Crystal record: V4AuAlB2 (P-6m2)

This crystal was derived from V4AuAlC2 (P-6m2; itself a constructed crystal) by replacing C by B.

How was it computed?
We optimised the atoms and lattice with plane-wave r2SCAN in our DFT code, keeping the symmetry. For comparison we relaxed it with the hybrid HSE06 (our DFT code) and PBEsol (our DFT code).

Computing times, on virtual CPUs of a shared AMD EPYC server
Method | k-points | One run
r2SCAN (our DFT code) | 15×15×3 | 60 s on 1 CPU
PBEsol (our DFT code) | 15×15×3 | 37 s on 1 CPU
TPSS (VASP) | 15×15×3 | not given
OFR2 (VASP) | 15×15×3 | not given
HSE06 (our DFT code) | 12×12×3 | 54 s on 6 CPUs
RPA@r2SCAN (VASP) | n/a | not given
One run is the wall time to compute the 8-atom cell from scratch, at fixed geometry with those k-points, plus any analysis of its bands, orbitals and charges, which differs between methods. The RPA's time for a cell covers about twenty starts of its program, on the primitive cell and several k-meshes, which count as one run.

HSE06 tends to make a metal's bands too wide and its moments too large, so a GGA is often nearer to measurement. The density of states is a broadened average over interpolated bands, and can be 20% or more from the value at the Fermi level itself.

What does the calculation predict?
Formation energy (eV/atom): r2SCAN gives −0.320, HSE06 gives −0.359, PBEsol gives −0.296
Volume per atom (Å³): r2SCAN gives 12.64, HSE06 gives 12.43, PBEsol gives 12.43
Bulk modulus (GPa): r2SCAN gives 174, HSE06 gives 183, PBEsol gives 177
Density of states at E_F (states/eV per atom): r2SCAN gives 0.43, HSE06 gives 0.30, PBEsol gives 0.47
Shear modulus (GPa): r2SCAN gives 97, HSE06 gives 100, PBEsol gives 97
Debye temperature from elasticity (K): r2SCAN gives 515, HSE06 gives 523, PBEsol gives 514

It has no band gap in r2SCAN, and the states at the Fermi level are mainly V d. It has none in HSE06 either. The machine-learned potential MACE-MPA-0 disagrees on the shear modulus, giving 53 GPa.

What is known of its stability?
At 0 K, PBEsol finds no imaginary vibration at the zone centre. The RPA's numerical error is about 5 meV per atom in a crystal with a clear gap and 15 in one without, or at times three times that, so it doesn't resolve smaller differences. In RPA@r2SCAN (VASP), at the r2SCAN geometry, this crystal's formation energy from the elements is −0.269 eV/atom.

Where are the atoms?
data_V4AuAlB2
_symmetry_space_group_name_H-M 'P-6m2'
_symmetry_Int_Tables_number 187
_cell_length_a 2.962
_cell_length_b 2.962
_cell_length_c 13.314
_cell_angle_alpha 90
_cell_angle_beta 90
_cell_angle_gamma 120
loop_
_atom_site_label
_atom_site_fract_x
_atom_site_fract_y
_atom_site_fract_z
B1 0.3333 0.6667 0.2529
Al1 0 0 0.5
V1 0.6667 0.3333 0.3407
V2 0 0 0.1662
Au1 0.6667 0.3333 0